Relaxed structures from a DFT study of an adlayer of NH on Si-terminated PtSi(011) (axes b < a < c)

They can include metastable forms and reference structures, such as a clean host or a free molecule. Learned potentials proposed many of the starting structures, and made any amorphous part.

A slab (H8N8Pt48Si48), relaxed in rev-vdW-DF2 with the first 48 atoms held:
112
Lattice="13.2958 0 0 -5.9615 11.8844 0 0 0 25" pbc="T T F"
Si 6.135 1.099 6
Si 12.101 1.52 6
Si 1.321 4.07 6
Si 7.286 4.491 6
Si -3.494 7.041 6
Si 2.472 7.462 6
Si 4.988 10.012 6
Si -2.342 10.433 6
Pt 3.877 0.831 6.859
Pt 8.06 2.352 6.859
Pt -0.938 3.802 6.859
Pt 3.245 5.323 6.859
Pt 7.544 6.773 6.859
Pt -1.569 8.294 6.859
Pt 2.729 9.744 6.859
Pt 6.912 11.265 6.859
Pt 10.164 0.376 7.21
Pt 1.167 1.826 7.21
Pt 5.35 3.347 7.21
Pt 9.648 4.797 7.21
Pt 0.535 6.318 7.21
Pt 4.834 7.768 7.21
Pt -4.279 9.289 7.21
Pt 0.019 10.739 7.21
Si 7.906 0.108 8.069
Si 10.422 2.658 8.069
Si 3.091 3.079 8.069
Si 5.607 5.629 8.069
Si -1.723 6.051 8.069
Si 0.793 8.601 8.069
Si 6.758 9.022 8.069
Si -4.021 11.572 8.069
Si 4.608 0.151 9.099
Si 7.124 2.701 9.099
Si -0.206 3.122 9.099
Si 2.31 5.672 9.099
Si 8.275 6.093 9.099
Si -2.505 8.643 9.099
Si 3.461 9.065 9.099
Si 5.977 11.615 9.099
Pt 0.567 0.984 9.958
Pt 4.866 2.433 9.958
Pt 9.049 3.955 9.958
Pt 0.051 5.405 9.958
Pt 4.234 6.926 9.958
Pt 8.533 8.376 9.958
Pt -0.58 9.897 9.958
Pt 3.719 11.347 9.958
Pt -2.682 6.372 10.22
Pt 1.562 7.878 10.194
Pt 5.795 9.391 10.208
Pt 6.937 0.427 10.283
Pt 11.161 1.972 10.257
Pt 2.146 3.437 10.263
Pt 6.34 4.939 10.251
Pt -3.315 10.867 10.336
Si -0.713 7.597 10.973
Si 2.864 1.29 11.132
Si 6.552 7.244 11.065
Si 1.743 10.172 11.106
Si 8.89 1.68 11.155
Si -1.904 4.248 11.235
Si 4.098 4.653 11.192
Si 7.732 10.58 11.201
Si -1.613 10.138 12.25
Si -0.512 1.295 12.296
Si 5.572 1.635 12.281
Si 7.992 4.184 12.275
Si 0.708 4.582 12.334
Si 3.236 7.139 12.281
Si 9.094 7.553 12.267
Si 4.356 10.636 12.267
Pt 0.892 6.921 12.828
Pt 9.956 5.326 12.904
Pt 5.164 8.391 12.856
Pt 10.465 1.042 13.043
Pt 5.655 3.924 12.957
Pt -1.849 7.801 12.991
Pt 1.554 2.354 13.051
Pt 7.144 6.363 13.144
Pt -3.873 9.875 13.058
Pt 0.337 11.27 13.11
Pt 2.462 9.371 13.201
Pt 3.658 0.479 13.259
Pt 7.783 1.94 13.274
Pt 2.949 4.91 13.279
Pt 6.57 10.857 13.287
Pt -1.135 3.441 13.401
Si 1.406 0.124 14.112
Si 3.846 2.796 14.102
Si 9.857 3.216 14.147
Si 0.19 8.976 14.053
Si 2.607 11.717 14.196
Si 6.995 8.731 14.533
Si -0.605 6.481 14.649
Si 5.271 6.631 14.636
N 8.652 8.974 14.834
N 3.851 5.85 15.079
N -0.782 4.913 15.165
H -4.081 8.182 15.16
N -5.81 11.703 15.21
N 8.739 2.833 15.348
N 2.786 10.511 15.353
H 12.888 0.642 15.471
N -0.293 8.019 15.482
H 8.136 3.573 15.726
H 3.185 6.322 15.698
N 6.107 7.755 15.706
H 3.712 10.339 15.764
H -0.995 4.604 16.114
H -0.351 8.308 16.461
H 6.223 7.731 16.72

A slab (H12N12Pt48Si48), relaxed in rev-vdW-DF2 with the first 48 atoms held:
120
Lattice="13.2958 0 0 -5.9615 11.8844 0 0 0 25" pbc="T T F"
Si 6.135 1.099 6
Si 12.101 1.52 6
Si 1.321 4.07 6
Si 7.286 4.491 6
Si -3.494 7.041 6
Si 2.472 7.462 6
Si 4.988 10.012 6
Si -2.342 10.433 6
Pt 3.877 0.831 6.859
Pt 8.06 2.352 6.859
Pt -0.938 3.802 6.859
Pt 3.245 5.323 6.859
Pt 7.544 6.773 6.859
Pt -1.569 8.294 6.859
Pt 2.729 9.744 6.859
Pt 6.912 11.265 6.859
Pt 10.164 0.376 7.21
Pt 1.167 1.826 7.21
Pt 5.35 3.347 7.21
Pt 9.648 4.797 7.21
Pt 0.535 6.318 7.21
Pt 4.834 7.768 7.21
Pt -4.279 9.289 7.21
Pt 0.019 10.739 7.21
Si 7.906 0.108 8.069
Si 10.422 2.658 8.069
Si 3.091 3.079 8.069
Si 5.607 5.629 8.069
Si -1.723 6.051 8.069
Si 0.793 8.601 8.069
Si 6.758 9.022 8.069
Si -4.021 11.572 8.069
Si 4.608 0.151 9.099
Si 7.124 2.701 9.099
Si -0.206 3.122 9.099
Si 2.31 5.672 9.099
Si 8.275 6.093 9.099
Si -2.505 8.643 9.099
Si 3.461 9.065 9.099
Si 5.977 11.615 9.099
Pt 0.567 0.984 9.958
Pt 4.866 2.433 9.958
Pt 9.049 3.955 9.958
Pt 0.051 5.405 9.958
Pt 4.234 6.926 9.958
Pt 8.533 8.376 9.958
Pt -0.58 9.897 9.958
Pt 3.719 11.347 9.958
Pt 11.198 1.973 10.211
Pt 2.142 3.435 10.242
Pt 6.348 4.958 10.239
Pt -2.729 6.374 10.208
Pt 1.567 7.927 10.197
Pt -3.274 10.902 10.2
Pt 6.934 0.404 10.319
Pt 5.789 9.322 10.298
Si 8.915 1.669 10.992
Si -0.746 7.577 10.953
Si 2.857 1.292 11.099
Si -1.907 4.316 11.133
Si 4.093 4.606 11.124
Si 7.738 10.544 11.094
Si 6.671 7.22 11.17
Si 1.715 10.171 11.267
Si 3.187 7.024 12.199
Si -1.581 10.018 12.207
Si 4.355 10.318 12.207
Si -0.421 1.008 12.265
Si 5.515 1.598 12.257
Si 8.086 4.14 12.349
Pt 0.778 6.649 12.607
Pt -3.901 9.673 12.64
Pt 10.493 0.745 12.719
Pt -1.296 3.137 13.037
Pt 5.617 3.946 12.978
Pt -1.859 7.71 13.042
Pt 5.17 8.035 13.025
Pt 0.297 11.212 13.036
Pt 7.812 1.815 13.053
Pt 1.447 2.195 13.143
Pt 3.621 0.449 13.165
Pt 2.834 4.726 13.17
Pt 7.31 6.252 13.235
Pt 2.554 9.225 13.253
Pt 6.745 10.684 13.257
Si 0.522 4.458 13.691
Pt 10.002 5.227 13.665
Si 9.122 7.627 13.872
Si -4.542 11.685 14.04
Si 9.84 2.832 14.12
Si 3.792 2.723 14.213
N 1.232 7.856 14.373
Si 9.069 0.267 14.544
Si 5.023 6.065 14.5
Si -0.319 8.525 14.757
N 6.129 9.484 14.933
N -0.237 10.219 14.888
N 3.417 5.733 15.034
Si -1.501 6.015 14.978
H 1.792 7.255 15.003
N 2.998 10.546 15.057
N -0.095 5.045 15.246
Si 6.891 7.98 15.185
H -1.119 10.649 15.208
H 5.162 9.65 15.252
N -3.476 11.48 15.327
N 9.485 1.727 15.476
N 8.587 8.129 15.494
N 3.907 2.789 15.845
H 3.419 4.982 15.75
H -4.384 9.064 15.787
H 2.281 10.328 15.761
H 2.64 0.434 15.909
H 0.572 5.4 15.94
N 5.98 6.691 15.86
N -1.165 7.486 15.931
H -1.999 7.931 16.334
H 4.481 2.158 16.406
H 9.45 1.931 16.477
H 6.111 6.245 16.768

A slab (H12N12Pt48Si48), relaxed in rev-vdW-DF2 with the first 48 atoms held:
120
Lattice="13.2958 0 0 -5.9615 11.8844 0 0 0 25" pbc="T T F"
Si 6.135 1.099 6
Si 12.101 1.52 6
Si 1.321 4.07 6
Si 7.286 4.491 6
Si -3.494 7.041 6
Si 2.472 7.462 6
Si 4.988 10.012 6
Si -2.342 10.433 6
Pt 3.877 0.831 6.859
Pt 8.06 2.352 6.859
Pt -0.938 3.802 6.859
Pt 3.245 5.323 6.859
Pt 7.544 6.773 6.859
Pt -1.569 8.294 6.859
Pt 2.729 9.744 6.859
Pt 6.912 11.265 6.859
Pt 10.164 0.376 7.21
Pt 1.167 1.826 7.21
Pt 5.35 3.347 7.21
Pt 9.648 4.797 7.21
Pt 0.535 6.318 7.21
Pt 4.834 7.768 7.21
Pt -4.279 9.289 7.21
Pt 0.019 10.739 7.21
Si 7.906 0.108 8.069
Si 10.422 2.658 8.069
Si 3.091 3.079 8.069
Si 5.607 5.629 8.069
Si -1.723 6.051 8.069
Si 0.793 8.601 8.069
Si 6.758 9.022 8.069
Si -4.021 11.572 8.069
Si 4.608 0.151 9.099
Si 7.124 2.701 9.099
Si -0.206 3.122 9.099
Si 2.31 5.672 9.099
Si 8.275 6.093 9.099
Si -2.505 8.643 9.099
Si 3.461 9.065 9.099
Si 5.977 11.615 9.099
Pt 0.567 0.984 9.958
Pt 4.866 2.433 9.958
Pt 9.049 3.955 9.958
Pt 0.051 5.405 9.958
Pt 4.234 6.926 9.958
Pt 8.533 8.376 9.958
Pt -0.58 9.897 9.958
Pt 3.719 11.347 9.958
Pt 11.171 1.956 10.216
Pt 2.144 3.429 10.218
Pt -2.725 6.413 10.225
Pt 1.566 7.885 10.206
Pt -3.286 10.867 10.175
Pt 6.952 0.433 10.347
Pt 6.334 4.954 10.265
Pt 5.795 9.336 10.293
Si -0.722 7.59 10.955
Si 2.858 1.269 11.079
Si 8.933 1.668 11.098
Si -1.913 4.329 11.099
Si 1.725 10.169 11.146
Si 7.784 10.492 11.142
Si 4.081 4.582 11.174
Si 6.641 7.238 11.158
Si -0.423 0.988 12.246
Si 3.156 6.957 12.182
Si 4.366 10.347 12.207
Si 5.602 1.614 12.273
Si 8.085 4.18 12.339
Si -1.509 10.075 12.258
Pt 0.736 6.577 12.626
Pt -3.838 9.86 12.827
Pt 10.44 0.76 12.856
Pt -1.28 3.117 12.939
Pt 5.647 3.938 13.049
Pt -1.865 7.785 13.015
Pt 5.09 8.047 13.032
Pt 3.653 0.415 13.123
Pt 1.474 2.232 13.052
Pt 2.487 9.231 13.115
Pt 0.415 11.276 13.103
Pt 7.897 1.924 13.22
Pt 7.252 6.297 13.217
Pt 6.731 10.719 13.223
Pt 2.846 4.717 13.282
Pt 10.045 5.358 13.272
Si 0.522 4.426 13.746
Si 9.098 7.696 13.77
Si 3.844 2.695 14.092
Si 9.913 3.069 14.155
Si 2.717 11.578 14.175
Si -4.537 11.813 14.179
N 1.228 7.952 14.275
Si 5.014 6.114 14.552
Si -0.341 8.6 14.734
Si -1.368 6.115 14.774
N 6.105 9.465 14.838
H 1.774 7.366 14.934
N -0.153 10.278 14.933
N 3.411 5.836 15.079
N 4.114 1.493 15.239
Si 6.909 7.999 15.161
N -0.256 4.854 15.28
H 5.202 9.734 15.269
N 8.605 8.074 15.43
H -0.894 10.842 15.367
N 3.28 10.943 15.591
N 10.366 3.009 15.734
H -0.746 4.063 15.733
N 1.472 0.135 15.802
H 3.299 1.216 15.822
H 3.264 5.298 15.941
N 6.003 6.735 15.888
N -1.072 7.467 15.862
H -4.275 8.899 15.877
H 10.142 2.204 16.33
H 2.59 10.567 16.252
H -5.276 11.79 16.414
H 6.294 6.214 16.715
H -0.596 7.263 16.748

A slab (H12N12Pt48Si48), relaxed in rev-vdW-DF2 with the first 48 atoms held:
120
Lattice="13.2958 0 0 -5.9615 11.8844 0 0 0 25" pbc="T T F"
Si 6.135 1.099 6
Si 12.101 1.52 6
Si 1.321 4.07 6
Si 7.286 4.491 6
Si -3.494 7.041 6
Si 2.472 7.462 6
Si 4.988 10.012 6
Si -2.342 10.433 6
Pt 3.877 0.831 6.859
Pt 8.06 2.352 6.859
Pt -0.938 3.802 6.859
Pt 3.245 5.323 6.859
Pt 7.544 6.773 6.859
Pt -1.569 8.294 6.859
Pt 2.729 9.744 6.859
Pt 6.912 11.265 6.859
Pt 10.164 0.376 7.21
Pt 1.167 1.826 7.21
Pt 5.35 3.347 7.21
Pt 9.648 4.797 7.21
Pt 0.535 6.318 7.21
Pt 4.834 7.768 7.21
Pt -4.279 9.289 7.21
Pt 0.019 10.739 7.21
Si 7.906 0.108 8.069
Si 10.422 2.658 8.069
Si 3.091 3.079 8.069
Si 5.607 5.629 8.069
Si -1.723 6.051 8.069
Si 0.793 8.601 8.069
Si 6.758 9.022 8.069
Si -4.021 11.572 8.069
Si 4.608 0.151 9.099
Si 7.124 2.701 9.099
Si -0.206 3.122 9.099
Si 2.31 5.672 9.099
Si 8.275 6.093 9.099
Si -2.505 8.643 9.099
Si 3.461 9.065 9.099
Si 5.977 11.615 9.099
Pt 0.567 0.984 9.958
Pt 4.866 2.433 9.958
Pt 9.049 3.955 9.958
Pt 0.051 5.405 9.958
Pt 4.234 6.926 9.958
Pt 8.533 8.376 9.958
Pt -0.58 9.897 9.958
Pt 3.719 11.347 9.958
Pt 11.204 1.978 10.21
Pt 2.127 3.45 10.239
Pt -2.726 6.375 10.209
Pt 1.565 7.925 10.195
Pt -3.275 10.891 10.197
Pt 6.943 0.39 10.306
Pt 6.333 4.945 10.325
Pt 5.789 9.324 10.293
Si 2.826 1.304 11.02
Si 8.927 1.663 10.978
Si -0.75 7.575 10.959
Si -1.913 4.318 11.138
Si 4.088 4.608 11.139
Si 7.759 10.523 11.113
Si 6.675 7.23 11.176
Si 1.718 10.165 11.269
Si 5.568 1.597 12.221
Si 3.188 7.029 12.194
Si -1.535 10.035 12.216
Si 4.36 10.323 12.202
Si -0.388 1 12.293
Si 8.129 4.155 12.352
Pt 0.785 6.703 12.631
Pt 10.516 0.745 12.718
Pt -3.852 9.766 12.717
Pt 7.851 1.82 13.039
Pt -1.279 3.14 13.033
Pt 5.172 8.035 13.017
Pt 0.323 11.239 13.04
Pt 3.572 0.447 13.051
Pt 5.728 3.989 13.082
Pt -1.845 7.746 13.06
Pt 2.809 4.743 13.156
Pt 7.363 6.299 13.24
Pt 6.763 10.689 13.241
Pt 1.41 2.207 13.316
Pt 2.56 9.232 13.261
Si 0.483 4.511 13.696
Pt 10.018 5.235 13.661
Si 9.14 7.698 13.881
Si 3.742 2.676 13.974
Si 9.87 2.833 14.122
Si -4.507 11.656 14.198
N 1.231 7.887 14.401
Si 9.069 0.262 14.529
Si 5.043 6.081 14.476
Si -0.318 8.567 14.784
N 6.102 9.444 14.863
N -0.204 10.258 14.925
N 3.431 5.763 15.005
Si -1.528 6.06 15.01
H 1.798 7.293 15.03
N 4.957 3.129 15.089
N 3.032 10.537 15.054
Si 6.921 7.987 15.192
H 5.155 9.641 15.224
N -0.11 5.1 15.261
H -1.063 10.705 15.274
H 5.607 2.385 15.377
N 9.491 1.723 15.468
N 8.603 8.179 15.511
H 2.303 10.321 15.746
N -4.083 11.253 15.743
H 3.432 5.062 15.76
N 6.019 6.676 15.84
H -4.422 9.15 15.788
H 0.568 5.485 15.928
N -1.182 7.538 15.953
H -2.018 7.993 16.343
H 2.06 0.079 16.457
H 9.486 1.912 16.472
H 6.236 6.157 16.691

A slab (H16N16Pt48Si48), relaxed in rev-vdW-DF2 with the first 48 atoms held:
128
Lattice="13.2958 0 0 -5.9615 11.8844 0 0 0 25" pbc="T T F"
Si 6.135 1.099 6
Si 12.101 1.52 6
Si 1.321 4.07 6
Si 7.286 4.491 6
Si -3.494 7.041 6
Si 2.472 7.462 6
Si 4.988 10.012 6
Si -2.342 10.433 6
Pt 3.877 0.831 6.859
Pt 8.06 2.352 6.859
Pt -0.938 3.802 6.859
Pt 3.245 5.323 6.859
Pt 7.544 6.773 6.859
Pt -1.569 8.294 6.859
Pt 2.729 9.744 6.859
Pt 6.912 11.265 6.859
Pt 10.164 0.376 7.21
Pt 1.167 1.826 7.21
Pt 5.35 3.347 7.21
Pt 9.648 4.797 7.21
Pt 0.535 6.318 7.21
Pt 4.834 7.768 7.21
Pt -4.279 9.289 7.21
Pt 0.019 10.739 7.21
Si 7.906 0.108 8.069
Si 10.422 2.658 8.069
Si 3.091 3.079 8.069
Si 5.607 5.629 8.069
Si -1.723 6.051 8.069
Si 0.793 8.601 8.069
Si 6.758 9.022 8.069
Si -4.021 11.572 8.069
Si 4.608 0.151 9.099
Si 7.124 2.701 9.099
Si -0.206 3.122 9.099
Si 2.31 5.672 9.099
Si 8.275 6.093 9.099
Si -2.505 8.643 9.099
Si 3.461 9.065 9.099
Si 5.977 11.615 9.099
Pt 0.567 0.984 9.958
Pt 4.866 2.433 9.958
Pt 9.049 3.955 9.958
Pt 0.051 5.405 9.958
Pt 4.234 6.926 9.958
Pt 8.533 8.376 9.958
Pt -0.58 9.897 9.958
Pt 3.719 11.347 9.958
Pt 6.32 4.942 10.188
Pt -2.68 6.381 10.179
Pt 1.548 7.937 10.182
Pt 5.798 9.356 10.208
Pt -3.285 10.885 10.232
Pt 2.159 3.485 10.31
Pt 6.965 0.415 10.421
Pt 11.153 1.997 10.469
Si 2.898 1.281 11.049
Si -0.768 7.586 11.02
Si 7.715 10.523 11.098
Si 8.866 1.806 11.187
Si 6.634 7.175 11.176
Si 1.713 10.125 11.253
Si 10.767 4.43 11.625
Si 4.562 4.192 11.725
Si 0.496 4.433 12.122
Si 12.618 0.976 12.211
Si 5.444 1.506 12.227
Pt 8.744 5.825 12.183
Si -1.677 9.888 12.165
Si 4.164 10.385 12.237
Pt 5.057 8.157 12.714
Pt 1.357 2.043 12.792
Pt 0.783 6.769 12.757
Pt -3.995 9.698 12.778
Pt 3.533 0.23 13.089
Pt 2.69 4.537 13.131
Pt 6.071 5.639 13.106
Pt -1.975 7.619 13.125
Pt 0.149 11.04 13.092
Pt 10.302 0.595 13.191
Pt -1.254 3.317 13.175
Pt 6.597 10.668 13.183
Pt 7.787 1.799 13.25
Si 3.164 6.924 13.367
Pt 2.317 9.135 13.376
Si 7.862 4.112 13.598
Si 9.039 7.581 13.733
Pt 5.315 3.195 13.924
Si -4.671 11.678 14.129
N 7.262 0.22 14.553
N 11.035 2.164 14.629
Si -0.757 6.183 14.552
Si 0.365 8.54 14.582
N 3.931 1.712 14.706
Si 2.452 2.708 14.803
N 3.294 5.924 14.839
N -0.981 4.55 14.876
Si 6.287 8.207 14.914
N -0.416 10.02 14.861
N 7.943 7.579 15.047
Si 2.922 11.643 15.043
Si 9.406 2.375 15.1
N 8.768 3.987 15.137
H -1.424 10.031 15.053
N 6.144 9.877 15.161
H 6.605 0.438 15.308
H 11.643 1.674 15.293
Si 4.998 5.677 15.273
N 2.995 9.984 15.335
H 9.433 4.728 15.393
H -0.266 4.088 15.481
H 2.542 5.899 15.542
H 3.973 9.68 15.476
H 4.251 1.277 15.581
H 7.97 6.79 15.699
N 0.042 7.242 15.715
H 6.883 10.307 15.749
N -4.716 11.643 15.764
N 5.206 4.124 15.925
N 5.494 7.14 16.05
N 1.59 3.234 16.089
N 9.198 1.066 16.218
H 1.305 0.599 16.344
H 6.113 3.991 16.387
H -0.237 7.386 16.687
H 5.011 7.507 16.871
H 1.991 3.228 17.03
H 8.619 1.117 17.057

A slab (H16N16Pt48Si48), relaxed in rev-vdW-DF2 with the first 48 atoms held:
128
Lattice="13.2958 0 0 -5.9615 11.8844 0 0 0 25" pbc="T T F"
Si 6.135 1.099 6
Si 12.101 1.52 6
Si 1.321 4.07 6
Si 7.286 4.491 6
Si -3.494 7.041 6
Si 2.472 7.462 6
Si 4.988 10.012 6
Si -2.342 10.433 6
Pt 3.877 0.831 6.859
Pt 8.06 2.352 6.859
Pt -0.938 3.802 6.859
Pt 3.245 5.323 6.859
Pt 7.544 6.773 6.859
Pt -1.569 8.294 6.859
Pt 2.729 9.744 6.859
Pt 6.912 11.265 6.859
Pt 10.164 0.376 7.21
Pt 1.167 1.826 7.21
Pt 5.35 3.347 7.21
Pt 9.648 4.797 7.21
Pt 0.535 6.318 7.21
Pt 4.834 7.768 7.21
Pt -4.279 9.289 7.21
Pt 0.019 10.739 7.21
Si 7.906 0.108 8.069
Si 10.422 2.658 8.069
Si 3.091 3.079 8.069
Si 5.607 5.629 8.069
Si -1.723 6.051 8.069
Si 0.793 8.601 8.069
Si 6.758 9.022 8.069
Si -4.021 11.572 8.069
Si 4.608 0.151 9.099
Si 7.124 2.701 9.099
Si -0.206 3.122 9.099
Si 2.31 5.672 9.099
Si 8.275 6.093 9.099
Si -2.505 8.643 9.099
Si 3.461 9.065 9.099
Si 5.977 11.615 9.099
Pt 0.567 0.984 9.958
Pt 4.866 2.433 9.958
Pt 9.049 3.955 9.958
Pt 0.051 5.405 9.958
Pt 4.234 6.926 9.958
Pt 8.533 8.376 9.958
Pt -0.58 9.897 9.958
Pt 3.719 11.347 9.958
Pt -2.684 6.426 10.134
Pt 6.341 4.927 10.173
Pt 1.541 7.887 10.159
Pt -3.252 10.848 10.151
Pt 6.95 0.473 10.289
Pt 5.794 9.353 10.276
Pt 11.126 1.963 10.369
Pt 2.142 3.411 10.471
Si 7.782 10.56 10.982
Si 2.847 1.222 11.118
Si 6.692 7.197 11.12
Si -0.764 7.639 11.059
Si 1.724 10.174 11.064
Si 8.857 1.82 11.153
Si -1.935 4.28 11.207
Si 4.289 4.455 11.358
Si 12.672 1.145 12.211
Si 5.324 1.542 12.216
Si 3.281 6.874 12.242
Si 4.154 10.327 12.223
Si 0.606 4.384 12.313
Pt 9.567 5.246 12.467
Pt -4.03 9.522 12.599
Pt 0.78 6.7 12.679
Si -1.598 9.709 12.681
Pt 0.255 11.179 12.798
Pt 6.521 10.736 12.932
Pt 5.21 8.162 13.025
Pt 2.382 8.967 12.981
Pt 3.461 0.245 13.118
Pt 6.992 6.032 13.107
Pt -2.095 7.408 13.071
Pt 7.795 1.681 13.206
Pt 1.371 2.18 13.152
Pt -1.29 3.305 13.273
Pt 2.893 4.71 13.273
Pt 5.517 3.542 13.432
Pt 10.162 0.269 13.614
Si 8.865 7.36 13.636
Si 8.13 3.924 13.673
N -0.599 9.791 14.293
Si 3.53 2.485 14.36
N -3.748 10.797 14.364
N 6.915 0.308 14.564
Si -0.584 6.312 14.572
Si -5.368 11.397 14.697
N 11.046 2.063 14.794
N 5.878 5.256 14.795
Si 0.836 8.812 14.762
Si 4.787 6.626 14.916
N 0.651 1.21 14.981
N -1.036 4.732 14.955
H -0.986 10.403 15.026
H 6.127 0.629 15.143
N 3.258 5.87 15.101
N 8.17 7.913 15.142
Si 6.59 8.729 15.08
H -3.281 10.258 15.1
Si 9.409 2.103 15.248
Si 2.436 11.498 15.177
H 11.818 1.642 15.33
N 8.716 3.695 15.34
H 2.438 6.468 15.255
H 6.477 5.003 15.585
H 1.38 1.448 15.676
H 9.363 4.424 15.67
N 0.229 7.432 15.685
H -0.628 4.234 15.754
H 8.803 8.326 15.836
N 1.918 9.902 15.751
N 7.069 10.3 15.818
N 3.721 1.894 15.883
N 5.385 7.856 16.036
H 2.669 9.35 16.19
N 8.947 0.822 16.35
H 6.298 10.783 16.296
H 4.16 2.446 16.624
H 0.068 7.47 16.695
H 5.568 7.631 17.02
H 8.397 1.018 17.19

A slab (H16N16Pt48Si48), relaxed in rev-vdW-DF2 with the first 48 atoms held:
128
Lattice="13.2958 0 0 -5.9615 11.8844 0 0 0 25" pbc="T T F"
Si 6.135 1.099 6
Si 12.101 1.52 6
Si 1.321 4.07 6
Si 7.286 4.491 6
Si -3.494 7.041 6
Si 2.472 7.462 6
Si 4.988 10.012 6
Si -2.342 10.433 6
Pt 3.877 0.831 6.859
Pt 8.06 2.352 6.859
Pt -0.938 3.802 6.859
Pt 3.245 5.323 6.859
Pt 7.544 6.773 6.859
Pt -1.569 8.294 6.859
Pt 2.729 9.744 6.859
Pt 6.912 11.265 6.859
Pt 10.164 0.376 7.21
Pt 1.167 1.826 7.21
Pt 5.35 3.347 7.21
Pt 9.648 4.797 7.21
Pt 0.535 6.318 7.21
Pt 4.834 7.768 7.21
Pt -4.279 9.289 7.21
Pt 0.019 10.739 7.21
Si 7.906 0.108 8.069
Si 10.422 2.658 8.069
Si 3.091 3.079 8.069
Si 5.607 5.629 8.069
Si -1.723 6.051 8.069
Si 0.793 8.601 8.069
Si 6.758 9.022 8.069
Si -4.021 11.572 8.069
Si 4.608 0.151 9.099
Si 7.124 2.701 9.099
Si -0.206 3.122 9.099
Si 2.31 5.672 9.099
Si 8.275 6.093 9.099
Si -2.505 8.643 9.099
Si 3.461 9.065 9.099
Si 5.977 11.615 9.099
Pt 0.567 0.984 9.958
Pt 4.866 2.433 9.958
Pt 9.049 3.955 9.958
Pt 0.051 5.405 9.958
Pt 4.234 6.926 9.958
Pt 8.533 8.376 9.958
Pt -0.58 9.897 9.958
Pt 3.719 11.347 9.958
Pt -2.695 6.415 10.113
Pt 6.347 4.929 10.178
Pt 1.526 7.93 10.23
Pt -3.285 10.875 10.232
Pt 2.183 3.465 10.337
Pt 5.812 9.347 10.296
Pt 6.948 0.41 10.388
Pt 11.14 1.971 10.386
Si 2.869 1.263 11.098
Si 8.864 1.798 11.148
Si -0.816 7.626 11.054
Si 7.715 10.583 11.124
Si -1.965 4.29 11.245
Si 6.727 7.185 11.151
Si 4.281 4.479 11.318
Si 1.72 10.156 11.287
Si -1.7 9.907 12.145
Si 12.736 1.091 12.188
Si 5.425 1.521 12.222
Si 0.569 4.415 12.247
Si 3.142 6.976 12.199
Si 4.223 10.339 12.243
Pt 9.622 5.433 12.477
Pt 0.693 6.768 12.725
Pt -4.044 9.663 12.727
Pt 5.163 8.087 12.936
Pt 1.49 2.179 12.966
Pt 3.565 0.369 13.148
Pt -2.077 7.652 13.137
Pt 0.144 11.079 13.086
Pt 7.823 1.748 13.207
Pt -1.232 3.244 13.249
Pt 2.816 4.742 13.151
Pt 7.075 6.107 13.184
Pt 6.623 10.811 13.224
Pt 10.313 0.53 13.285
Pt 5.563 3.569 13.34
Pt 2.408 9.034 13.319
Si 8.217 3.989 13.612
Si 8.881 7.572 13.764
Si 3.53 2.623 14.331
N -3.761 11.075 14.381
Si 0.87 0.346 14.461
Si -0.855 6.184 14.524
Si 0.424 8.451 14.537
N 7.247 0.254 14.572
N 11.221 2.042 14.748
N 5.891 5.221 14.749
Si 4.708 6.498 14.834
N -0.334 9.949 14.785
N -1.268 4.604 14.909
N 3.127 5.84 14.975
Si 2.902 11.562 15.008
Si 6.414 8.587 15.14
H -1.321 9.973 15.055
Si 9.608 2.201 15.227
N 8.919 3.784 15.245
N 6.206 10.233 15.247
H 6.573 0.476 15.311
H 11.959 1.497 15.298
N 8.053 7.92 15.296
N 2.967 9.872 15.26
H -3.515 10.6 15.256
H 9.623 4.501 15.484
H 6.375 4.907 15.594
H -0.761 4.146 15.675
H 3.113 5.132 15.73
N -0.105 7.246 15.69
N 0.193 0.817 15.894
H 6.63 10.904 15.906
N 3.625 2.716 15.958
H 8.095 7.187 16.014
H 2.347 9.574 16.024
N 5.297 7.604 16.07
N 9.243 0.882 16.268
H 4.552 8.225 16.415
H 0.701 1.505 16.457
H 3.635 1.929 16.607
H -0.309 7.372 16.681
H 8.61 0.982 17.064
